Relaxed point defects in CoIr8 (I4/mmm)

Each is one defect in a periodic cell, named by the atoms that it adds and removes. Nearby atoms may have rearranged, and its site needn't be the most stable one. Unless it was free, the lattice is the bulk crystal's, which may come from another functional.

Ti in place of one Co atom (Co7Ir64Ti, net moment 1.9 μB), relaxed in r2SCAN:
72
Lattice="0 -8.0963 -7.6387 8.0963 0 -7.6387 16.1926 -16.1926 -15.2773" pbc="T T T"
Ir 22.935 -22.93 -28.636
Ir 21.581 -21.576 -26.716
Co 20.245 -20.239 -24.826
Ir 16.196 -21.606 -22.915
Ir 18.893 -18.887 -22.915
Ir 16.196 -18.844 -22.915
Ir 14.834 -20.239 -21.008
Ir 17.559 -20.239 -21.008
Ir 20.244 -17.553 -21.008
Ir 14.846 -17.541 -20.998
Ir 17.546 -17.541 -20.998
Ir 14.846 -14.841 -20.998
Ir 17.546 -14.841 -20.998
Ir 20.244 -14.828 -21.008
Ir 13.485 -18.901 -19.113
Ir 16.196 -18.877 -19.095
Ir 13.51 -16.191 -19.095
Co 16.197 -16.19 -19.095
Ir 18.883 -16.191 -19.095
Ir 13.485 -13.48 -19.113
Ir 16.196 -13.504 -19.095
Ir 18.907 -13.48 -19.114
Ir 12.148 -17.553 -17.182
Ir 14.839 -17.548 -17.193
Ir 12.148 -14.828 -17.182
Ir 14.839 -14.834 -17.193
Ir 17.553 -14.834 -17.194
Co 12.148 -12.142 -17.187
Ir 14.834 -12.143 -17.183
Ir 17.559 -12.143 -17.183
Co 8.1 -16.19 -15.276
Ir 10.754 -16.191 -15.276
Ir 13.515 -16.191 -15.276
Ir 8.1 -13.537 -15.276
Ir 10.796 -13.494 -15.276
Ir 13.499 -13.493 -15.276
Ir 8.1 -10.775 -15.276
Ir 10.797 -10.792 -15.276
Ir 13.499 -10.791 -15.276
Ir 6.737 -12.143 -13.37
Ir 9.462 -12.143 -13.37
Co 12.148 -12.142 -13.365
Ir 6.742 -9.452 -13.359
Ir 9.457 -9.452 -13.358
Ir 12.148 -9.457 -13.369
Ir 9.457 -6.737 -13.358
Ir 12.148 -6.732 -13.369
Ir 8.1 -10.781 -11.457
Ir 5.413 -8.094 -11.457
Co 8.1 -8.094 -11.457
Ir 10.787 -8.094 -11.457
Ir 8.1 -5.408 -11.457
Ir 5.389 -10.805 -11.439
Ir 10.811 -10.805 -11.439
Ir 10.811 -5.383 -11.438
Ir 6.749 -9.444 -9.554
Ir 9.449 -9.444 -9.554
Ir 6.75 -6.745 -9.555
Ir 9.449 -6.745 -9.554
Ir 4.051 -9.457 -9.544
Ir 4.051 -6.732 -9.544
Ir 6.738 -4.046 -9.544
Ir 9.462 -4.046 -9.544
Ti 0.005 -8.094 -7.637
Ir 2.685 -8.094 -7.637
Ir 5.446 -8.095 -7.638
Ir 2.701 -5.397 -7.638
Ir 5.403 -5.398 -7.638
Ir 5.402 -2.696 -7.638
Co 4.052 -4.046 -5.726
Ir 2.714 -2.709 -3.836
Ir 1.36 -1.355 -1.916

Ti in place of one Ir atom (Co8Ir63Ti, net moment 0.6 μB), relaxed in r2SCAN:
72
Lattice="0 -8.0963 -7.6387 8.0963 0 -7.6387 16.1926 -16.1926 -15.2773" pbc="T T T"
Ir 22.943 -22.937 -28.652
Ir 21.596 -21.591 -26.735
Co 20.259 -20.223 -24.852
Ir 16.2 -21.601 -22.916
Ir 16.201 -18.884 -22.916
Ir 18.891 -18.92 -22.916
Ir 14.829 -20.241 -21.009
Ir 17.557 -20.246 -21.016
Ir 20.24 -17.556 -21.012
Ir 14.843 -17.543 -21.007
Ir 17.542 -17.542 -21.01
Ir 14.843 -14.843 -21.01
Ir 17.544 -14.841 -20.993
Ir 20.239 -14.831 -20.995
Ir 13.49 -18.895 -19.098
Ir 16.185 -18.869 -19.088
Ir 13.516 -16.2 -19.088
Co 16.186 -16.2 -19.111
Ir 18.879 -16.195 -19.092
Ir 13.5 -13.495 -19.097
Ir 16.19 -13.506 -19.092
Ir 18.894 -13.491 -19.083
Ir 12.144 -17.556 -17.181
Ir 14.844 -17.541 -17.191
Ir 12.142 -14.831 -17.198
Ir 14.847 -14.841 -17.18
Ir 17.543 -14.843 -17.187
Co 12.141 -12.148 -17.197
Ir 14.829 -12.145 -17.184
Ir 17.557 -12.15 -17.177
Ir 10.781 -16.172 -15.277
Ir 13.508 -16.191 -15.277
Ir 8.117 -13.508 -15.277
Ir 10.798 -13.491 -15.277
Ir 13.471 -13.491 -15.277
Ir 8.098 -10.781 -15.277
Ir 10.798 -10.818 -15.277
Ir 13.488 -10.801 -15.277
Ir 6.732 -12.145 -13.374
Ir 9.458 -12.146 -13.356
Co 12.141 -12.148 -13.358
Ir 12.144 -9.459 -13.37
Ir 6.748 -9.445 -13.363
Ir 9.448 -9.442 -13.375
Ir 9.446 -6.746 -13.367
Ir 12.139 -6.732 -13.378
Ir 5.394 -10.799 -11.457
Ir 8.089 -10.773 -11.467
Ir 10.794 -10.789 -11.458
Ir 5.42 -8.104 -11.467
Ir 10.782 -8.099 -11.463
Ir 8.094 -5.41 -11.463
Ir 10.797 -5.395 -11.471
Co 8.089 -8.103 -11.444
Ir 9.447 -6.745 -9.562
Ir 9.458 -4.05 -9.56
Ir 4.048 -9.459 -9.546
Ir 6.746 -9.446 -9.547
Ir 9.446 -9.446 -9.544
Ir 4.043 -6.732 -9.538
Ir 6.747 -6.747 -9.544
Ir 6.732 -4.049 -9.542
Co 0.008 -8.089 -7.639
Ir 2.688 -8.089 -7.639
Ir 5.405 -8.088 -7.639
Co 8.097 -8.096 -7.639
Ti 2.698 -5.399 -7.639
Ir 5.369 -5.398 -7.639
Ir 5.387 -2.71 -7.639
Co 4.066 -4.03 -5.703
Ir 2.698 -2.693 -3.819
Ir 1.352 -1.346 -1.902
